Relaxed structures from a DFT study of SiH3N(C(CH3)(NCH3))(CH3) adsorbed on Si-terminated MnP-type RhSi(011) (axes b < a < c)

They can include metastable forms and reference structures, such as a clean host or a free molecule. Learned potentials proposed many of the starting structures, and made any amorphous part.

A slab (C4H12N2Rh48Si49), relaxed in rev-vdW-DF2 with the first 48 atoms held:
115
Lattice="13.2151 0 0 -5.5688 11.9845 0 0 0 25" pbc="T T F"
Si 12.645 1.027 6
Si 5.431 1.414 6
Si 7.949 4.023 6
Si 0.735 4.41 6
Si 3.253 7.019 6
Si 9.255 7.406 6
Si -1.443 10.016 6
Si 4.559 10.403 6
Rh 10.353 0.718 6.726
Rh 1.421 2.201 6.726
Rh 5.657 3.714 6.726
Rh 9.94 5.197 6.726
Rh 0.961 6.71 6.726
Rh 5.244 8.194 6.726
Rh -3.735 9.707 6.726
Rh 0.548 11.19 6.726
Rh 3.475 0.243 6.992
Rh 7.711 1.756 6.992
Rh -1.221 3.239 6.992
Rh 3.015 4.752 6.992
Rh 7.298 6.235 6.992
Rh -1.681 7.748 6.992
Rh 2.602 9.231 6.992
Rh 6.838 10.744 6.992
Si 3.701 2.543 7.718
Si 9.702 2.93 7.718
Si -0.995 5.539 7.718
Si 5.006 5.926 7.718
Si 7.524 8.535 7.718
Si 0.31 8.922 7.718
Si 2.828 11.531 7.718
Si -4.386 11.918 7.718
Si 0.161 2.173 8.795
Si 6.162 2.559 8.795
Si 8.68 5.169 8.795
Si 1.466 5.556 8.795
Si 3.984 8.165 8.795
Si -3.23 8.552 8.795
Si -0.712 11.161 8.795
Si 5.289 11.548 8.795
Rh 6.848 0.35 9.521
Rh 11.084 1.863 9.521
Rh 2.152 3.346 9.521
Rh 6.388 4.859 9.521
Rh -2.544 6.343 9.521
Rh 1.692 7.856 9.521
Rh 5.975 9.339 9.521
Rh -3.004 10.852 9.521
Rh 4.23 1.401 9.74
Rh -0.48 4.394 9.727
Rh 3.746 5.915 9.73
Rh 8.038 7.384 9.748
Rh -0.948 8.909 9.74
Rh 3.354 10.392 9.738
Rh 7.567 11.911 9.733
Rh 8.447 2.924 9.752
Si 9.108 0.728 10.514
Si 1.933 1.081 10.476
Si 4.422 3.707 10.467
Si 10.432 4.088 10.508
Si -0.266 6.698 10.486
Si 5.743 7.083 10.475
Si 8.252 9.704 10.472
Si 1.062 10.078 10.486
Si 0.897 3.458 11.649
Si 7.027 3.767 11.613
Si 9.466 6.436 11.632
Si 5.661 0.475 11.671
Si 11.669 0.814 11.67
Si 2.323 6.792 11.666
Si 4.751 9.45 11.662
Si -2.363 9.785 11.667
Rh -1.416 3.191 12.24
Rh 3.329 0.178 12.266
Rh 3.007 4.572 12.252
Rh 7.188 6.123 12.322
Rh -1.688 7.557 12.286
Rh 2.457 9.153 12.279
Rh 6.841 10.575 12.265
Rh 7.729 1.598 12.373
Rh 0.703 1.169 12.49
Rh 5.022 2.642 12.486
Rh 0.321 5.634 12.503
Rh 4.564 7.149 12.511
Rh 8.847 8.628 12.474
Rh -0.143 10.159 12.508
Rh 4.147 11.62 12.475
Rh 9.177 4.124 12.8
Si 2.704 2.345 13.027
Si 5.227 4.936 13.018
Si 0.55 7.942 13.037
Si 6.549 8.342 13.035
Si -4.14 10.94 13.016
Si -1.966 5.327 13.095
Si 1.859 11.331 13.068
Si 10.032 1.92 13.31
H 8.156 5.333 13.6
H 12.412 1.641 14.852
Si 8.211 3.506 14.889
H 6.757 3.836 15.046
N 10.345 1.504 15.109
H 11.869 0.008 15.299
C 11.702 1.083 15.479
H 6.077 1.666 15.55
N 8.157 1.822 15.68
C 9.297 1.166 15.88
H 8.953 4.201 16.002
H 6.858 0.236 16.247
C 6.885 1.333 16.215
H 3.593 11.078 16.321
H 11.908 1.33 16.531
C 9.382 0.035 16.857
H 6.697 1.734 17.225
H 4.823 11.926 17.27
H 8.667 0.145 17.678

A slab (C4H12N2Rh48Si49), relaxed in rev-vdW-DF2 with the first 48 atoms held:
115
Lattice="13.2151 0 0 -5.5688 11.9845 0 0 0 25" pbc="T T F"
Si 12.645 1.027 6
Si 5.431 1.414 6
Si 7.949 4.023 6
Si 0.735 4.41 6
Si 3.253 7.019 6
Si 9.255 7.406 6
Si -1.443 10.016 6
Si 4.559 10.403 6
Rh 10.353 0.718 6.726
Rh 1.421 2.201 6.726
Rh 5.657 3.714 6.726
Rh 9.94 5.197 6.726
Rh 0.961 6.71 6.726
Rh 5.244 8.194 6.726
Rh -3.735 9.707 6.726
Rh 0.548 11.19 6.726
Rh 3.475 0.243 6.992
Rh 7.711 1.756 6.992
Rh -1.221 3.239 6.992
Rh 3.015 4.752 6.992
Rh 7.298 6.235 6.992
Rh -1.681 7.748 6.992
Rh 2.602 9.231 6.992
Rh 6.838 10.744 6.992
Si 3.701 2.543 7.718
Si 9.702 2.93 7.718
Si -0.995 5.539 7.718
Si 5.006 5.926 7.718
Si 7.524 8.535 7.718
Si 0.31 8.922 7.718
Si 2.828 11.531 7.718
Si -4.386 11.918 7.718
Si 0.161 2.173 8.795
Si 6.162 2.559 8.795
Si 8.68 5.169 8.795
Si 1.466 5.556 8.795
Si 3.984 8.165 8.795
Si -3.23 8.552 8.795
Si -0.712 11.161 8.795
Si 5.289 11.548 8.795
Rh 6.848 0.35 9.521
Rh 11.084 1.863 9.521
Rh 2.152 3.346 9.521
Rh 6.388 4.859 9.521
Rh -2.544 6.343 9.521
Rh 1.692 7.856 9.521
Rh 5.975 9.339 9.521
Rh -3.004 10.852 9.521
Rh 4.223 1.394 9.73
Rh 8.439 2.919 9.727
Rh -0.472 4.393 9.718
Rh 3.746 5.917 9.733
Rh 8.047 7.388 9.736
Rh -0.95 8.912 9.734
Rh 3.351 10.386 9.731
Rh 7.568 11.912 9.732
Si 9.124 0.718 10.486
Si 1.93 1.083 10.478
Si 4.427 3.705 10.477
Si 10.448 4.077 10.471
Si -0.267 6.699 10.483
Si 5.756 7.074 10.484
Si 8.252 9.7 10.478
Si 1.057 10.075 10.485
Si 5.627 0.47 11.666
Si 11.669 0.818 11.691
Si 0.92 3.467 11.656
Si 7.017 3.786 11.66
Si 9.443 6.453 11.672
Si 2.318 6.794 11.665
Si 4.745 9.452 11.659
Si -2.375 9.786 11.666
Rh -1.371 3.171 12.217
Rh 3.318 0.174 12.263
Rh 7.725 1.575 12.274
Rh 3.014 4.58 12.268
Rh 7.146 6.16 12.277
Rh -1.681 7.572 12.269
Rh 2.444 9.162 12.266
Rh 6.836 10.575 12.258
Rh 0.71 1.171 12.496
Rh 5.012 2.641 12.496
Rh 9.235 4.139 12.487
Rh 0.329 5.644 12.506
Rh 4.545 7.167 12.505
Rh 8.841 8.636 12.499
Rh -0.153 10.164 12.507
Rh 4.143 11.623 12.478
Si 2.706 2.347 13.04
Si 5.239 4.954 13.02
Si -1.976 5.32 13.014
Si 0.547 7.949 13.044
Si 6.542 8.344 13.04
Si -4.15 10.945 13.029
Si 1.848 11.34 13.057
Si 9.936 1.942 13.243
H 6.605 3.288 14.828
H 11.284 0.004 14.897
H 12.506 1.28 15.052
N 10.456 1.914 15.075
C 11.515 0.949 15.41
H 8.181 5.539 15.624
N 9.128 3.671 15.75
H 7.823 1.345 15.813
C 10.314 3.018 15.803
H 9.934 5.641 15.793
Si 7.557 2.8 15.856
H -1.208 4.275 15.864
C 9.047 5.093 16.134
H 11.542 0.768 16.494
C 11.456 3.611 16.561
H -1.051 2.842 16.885
H 7.068 3.209 17.214
H 8.926 5.212 17.224
H 11.131 4.202 17.425

A slab (C4H12N2Rh48Si49), relaxed in rev-vdW-DF2 with the first 48 atoms held:
115
Lattice="13.2151 0 0 -5.5688 11.9845 0 0 0 25" pbc="T T F"
Si 12.645 1.027 6
Si 5.431 1.414 6
Si 7.949 4.023 6
Si 0.735 4.41 6
Si 3.253 7.019 6
Si 9.255 7.406 6
Si -1.443 10.016 6
Si 4.559 10.403 6
Rh 10.353 0.718 6.726
Rh 1.421 2.201 6.726
Rh 5.657 3.714 6.726
Rh 9.94 5.197 6.726
Rh 0.961 6.71 6.726
Rh 5.244 8.194 6.726
Rh -3.735 9.707 6.726
Rh 0.548 11.19 6.726
Rh 3.475 0.243 6.992
Rh 7.711 1.756 6.992
Rh -1.221 3.239 6.992
Rh 3.015 4.752 6.992
Rh 7.298 6.235 6.992
Rh -1.681 7.748 6.992
Rh 2.602 9.231 6.992
Rh 6.838 10.744 6.992
Si 3.701 2.543 7.718
Si 9.702 2.93 7.718
Si -0.995 5.539 7.718
Si 5.006 5.926 7.718
Si 7.524 8.535 7.718
Si 0.31 8.922 7.718
Si 2.828 11.531 7.718
Si -4.386 11.918 7.718
Si 0.161 2.173 8.795
Si 6.162 2.559 8.795
Si 8.68 5.169 8.795
Si 1.466 5.556 8.795
Si 3.984 8.165 8.795
Si -3.23 8.552 8.795
Si -0.712 11.161 8.795
Si 5.289 11.548 8.795
Rh 6.848 0.35 9.521
Rh 11.084 1.863 9.521
Rh 2.152 3.346 9.521
Rh 6.388 4.859 9.521
Rh -2.544 6.343 9.521
Rh 1.692 7.856 9.521
Rh 5.975 9.339 9.521
Rh -3.004 10.852 9.521
Rh 4.228 1.399 9.737
Rh -0.472 4.39 9.728
Rh 3.749 5.916 9.734
Rh 8.045 7.384 9.735
Rh -0.95 8.914 9.725
Rh 3.348 10.389 9.738
Rh 7.571 11.903 9.729
Rh 8.461 2.942 9.795
Si 9.111 0.709 10.508
Si 1.933 1.078 10.481
Si 4.415 3.701 10.476
Si 10.466 4.098 10.491
Si -0.277 6.709 10.458
Si 5.755 7.075 10.482
Si 8.258 9.693 10.471
Si 1.055 10.079 10.486
Si 11.717 0.777 11.625
Si 6.964 3.779 11.608
Si 5.647 0.471 11.672
Si 0.899 3.437 11.653
Si 9.473 6.404 11.695
Si 2.31 6.788 11.669
Si 4.733 9.456 11.656
Si -2.373 9.775 11.663
Rh -1.692 7.556 12.235
Rh 3.323 0.169 12.267
Rh -1.42 3.173 12.259
Rh 2.998 4.567 12.254
Rh 7.152 6.136 12.284
Rh 2.44 9.154 12.271
Rh 6.842 10.562 12.255
Rh 7.697 1.603 12.417
Rh 0.302 5.609 12.434
Rh 0.708 1.156 12.502
Rh 5.009 2.641 12.507
Rh 4.542 7.151 12.506
Rh 8.845 8.613 12.482
Rh -0.153 10.155 12.502
Rh 4.139 11.627 12.524
Rh 9.145 4.123 12.657
Si 2.7 2.339 13.039
Si 5.214 4.943 13.032
Si 0.516 7.925 13.021
Si 6.539 8.33 12.997
Si -4.141 10.924 13.033
Si 10.044 1.891 13.09
Si 1.83 11.323 13.099
Si -1.959 5.316 13.265
H 8.07 2.923 13.543
Si 8.599 4.714 14.864
N -1.854 5.597 15.113
H -0.136 4.418 15.236
H 7.182 4.779 15.351
H 0.197 6.149 15.471
N 9.219 6.319 15.525
C -0.526 5.342 15.686
C -2.688 6.447 15.741
H 7.28 7.078 15.688
H 8.544 8.329 15.664
H 9.308 3.799 15.829
C 8.288 7.326 16.037
H -2.428 8.505 16.146
C -2.181 7.542 16.626
H -0.603 5.192 16.773
H -1.097 7.499 16.75
H 8.283 7.337 17.139
H -2.664 7.531 17.614

A slab (C4H12N2Rh48Si49), relaxed in rev-vdW-DF2 with the first 48 atoms held:
115
Lattice="13.2151 0 0 -5.5688 11.9845 0 0 0 25" pbc="T T F"
Si 12.645 1.027 6
Si 5.431 1.414 6
Si 7.949 4.023 6
Si 0.735 4.41 6
Si 3.253 7.019 6
Si 9.255 7.406 6
Si -1.443 10.016 6
Si 4.559 10.403 6
Rh 10.353 0.718 6.726
Rh 1.421 2.201 6.726
Rh 5.657 3.714 6.726
Rh 9.94 5.197 6.726
Rh 0.961 6.71 6.726
Rh 5.244 8.194 6.726
Rh -3.735 9.707 6.726
Rh 0.548 11.19 6.726
Rh 3.475 0.243 6.992
Rh 7.711 1.756 6.992
Rh -1.221 3.239 6.992
Rh 3.015 4.752 6.992
Rh 7.298 6.235 6.992
Rh -1.681 7.748 6.992
Rh 2.602 9.231 6.992
Rh 6.838 10.744 6.992
Si 3.701 2.543 7.718
Si 9.702 2.93 7.718
Si -0.995 5.539 7.718
Si 5.006 5.926 7.718
Si 7.524 8.535 7.718
Si 0.31 8.922 7.718
Si 2.828 11.531 7.718
Si -4.386 11.918 7.718
Si 0.161 2.173 8.795
Si 6.162 2.559 8.795
Si 8.68 5.169 8.795
Si 1.466 5.556 8.795
Si 3.984 8.165 8.795
Si -3.23 8.552 8.795
Si -0.712 11.161 8.795
Si 5.289 11.548 8.795
Rh 6.848 0.35 9.521
Rh 11.084 1.863 9.521
Rh 2.152 3.346 9.521
Rh 6.388 4.859 9.521
Rh -2.544 6.343 9.521
Rh 1.692 7.856 9.521
Rh 5.975 9.339 9.521
Rh -3.004 10.852 9.521
Rh 4.23 1.401 9.74
Rh -0.48 4.394 9.727
Rh 3.746 5.915 9.73
Rh 8.038 7.384 9.747
Rh -0.948 8.909 9.74
Rh 3.354 10.392 9.738
Rh 7.567 11.911 9.733
Rh 8.447 2.924 9.752
Si 9.107 0.728 10.514
Si 1.933 1.081 10.476
Si 4.422 3.707 10.467
Si 10.433 4.088 10.508
Si -0.267 6.698 10.486
Si 5.743 7.083 10.474
Si 8.251 9.704 10.472
Si 1.062 10.077 10.486
Si 0.897 3.458 11.649
Si 7.026 3.767 11.613
Si 9.466 6.436 11.632
Si 5.66 0.474 11.671
Si 11.669 0.814 11.67
Si 2.323 6.792 11.666
Si 4.751 9.45 11.662
Si -2.364 9.785 11.667
Rh -1.416 3.19 12.241
Rh 3.329 0.178 12.266
Rh 3.006 4.572 12.252
Rh 7.188 6.123 12.321
Rh -1.688 7.557 12.286
Rh 2.457 9.153 12.278
Rh 6.841 10.575 12.266
Rh 7.729 1.598 12.372
Rh 0.703 1.169 12.49
Rh 5.021 2.642 12.486
Rh 0.321 5.634 12.503
Rh 4.564 7.148 12.511
Rh 8.846 8.628 12.474
Rh -0.143 10.158 12.507
Rh 4.146 11.62 12.474
Rh 9.177 4.124 12.8
Si 2.703 2.345 13.027
Si 5.226 4.936 13.017
Si 0.55 7.942 13.037
Si 6.549 8.342 13.035
Si -4.141 10.94 13.016
Si -1.966 5.327 13.095
Si 1.859 11.331 13.067
Si 10.03 1.919 13.31
H 8.156 5.335 13.599
H 12.405 1.668 14.88
Si 8.21 3.506 14.889
H 6.757 3.84 15.049
N 10.337 1.499 15.108
H 11.877 0.016 15.273
C 11.695 1.083 15.483
H 6.068 1.673 15.55
N 8.149 1.821 15.674
C 9.286 1.159 15.874
H 8.956 4.195 16.002
H 6.845 0.24 16.248
C 6.877 1.337 16.213
H 3.443 11.089 16.322
H 11.885 1.302 16.543
C 9.355 0.019 16.841
H 6.694 1.74 17.223
H 4.811 11.819 17.176
H 8.711 0.181 17.714

A slab (C4H12N2Rh48Si49), relaxed in rev-vdW-DF2 with the first 48 atoms held:
115
Lattice="13.2151 0 0 -5.5688 11.9845 0 0 0 25" pbc="T T F"
Si 12.645 1.027 6
Si 5.431 1.414 6
Si 7.949 4.023 6
Si 0.735 4.41 6
Si 3.253 7.019 6
Si 9.255 7.406 6
Si -1.443 10.016 6
Si 4.559 10.403 6
Rh 10.353 0.718 6.726
Rh 1.421 2.201 6.726
Rh 5.657 3.714 6.726
Rh 9.94 5.197 6.726
Rh 0.961 6.71 6.726
Rh 5.244 8.194 6.726
Rh -3.735 9.707 6.726
Rh 0.548 11.19 6.726
Rh 3.475 0.243 6.992
Rh 7.711 1.756 6.992
Rh -1.221 3.239 6.992
Rh 3.015 4.752 6.992
Rh 7.298 6.235 6.992
Rh -1.681 7.748 6.992
Rh 2.602 9.231 6.992
Rh 6.838 10.744 6.992
Si 3.701 2.543 7.718
Si 9.702 2.93 7.718
Si -0.995 5.539 7.718
Si 5.006 5.926 7.718
Si 7.524 8.535 7.718
Si 0.31 8.922 7.718
Si 2.828 11.531 7.718
Si -4.386 11.918 7.718
Si 0.161 2.173 8.795
Si 6.162 2.559 8.795
Si 8.68 5.169 8.795
Si 1.466 5.556 8.795
Si 3.984 8.165 8.795
Si -3.23 8.552 8.795
Si -0.712 11.161 8.795
Si 5.289 11.548 8.795
Rh 6.848 0.35 9.521
Rh 11.084 1.863 9.521
Rh 2.152 3.346 9.521
Rh 6.388 4.859 9.521
Rh -2.544 6.343 9.521
Rh 1.692 7.856 9.521
Rh 5.975 9.339 9.521
Rh -3.004 10.852 9.521
Rh 4.22 1.396 9.733
Rh 8.444 2.915 9.739
Rh -0.473 4.392 9.734
Rh 3.746 5.917 9.734
Rh 8.047 7.387 9.723
Rh -0.951 8.913 9.733
Rh 3.351 10.385 9.729
Rh 7.569 11.911 9.721
Si 9.137 0.692 10.515
Si 1.928 1.084 10.483
Si 4.429 3.705 10.489
Si 10.45 4.077 10.481
Si -0.27 6.7 10.481
Si 5.759 7.083 10.474
Si 8.247 9.701 10.469
Si 1.056 10.077 10.469
Si 5.61 0.477 11.658
Si 11.704 0.791 11.654
Si 0.923 3.467 11.667
Si 7.01 3.79 11.667
Si 9.432 6.454 11.659
Si 2.309 6.786 11.66
Si 4.774 9.434 11.66
Si -2.392 9.79 11.668
Rh 7.126 6.166 12.238
Rh 2.447 9.162 12.243
Rh 6.848 10.57 12.237
Rh 3.313 0.17 12.271
Rh 7.722 1.576 12.283
Rh -1.38 3.166 12.273
Rh 3.017 4.584 12.278
Rh -1.69 7.576 12.262
Rh 0.716 1.173 12.498
Rh 5.019 2.645 12.511
Rh 9.234 4.168 12.502
Rh 0.319 5.643 12.509
Rh 4.534 7.172 12.469
Rh 8.825 8.62 12.471
Rh -0.16 10.157 12.491
Rh 4.159 11.611 12.598
Si 9.94 1.965 13.048
Si 2.712 2.347 13.045
Si 5.251 4.963 13.047
Si -1.986 5.346 13.04
Si 0.54 7.953 13.023
Si -4.166 10.933 13.048
Si 1.821 11.335 13.025
Si 6.541 8.337 13.218
H 4.887 10.822 14.232
N 6.551 8.175 15.129
H 8.62 8.465 15.163
H 2.927 6.844 15.373
H 8.155 6.766 15.372
C 7.881 7.799 15.639
N 4.32 8.426 15.618
H 2.224 8.453 15.616
Si 4.421 10.224 15.555
C 5.466 7.727 15.765
C 3.033 7.785 15.934
H 3.062 10.655 15.976
H 4.823 5.732 16.072
C 5.462 6.476 16.583
H 5.443 10.579 16.586
H 6.462 6.045 16.674
H 7.929 7.942 16.728
H 2.933 7.59 17.014
H 5.034 6.64 17.584
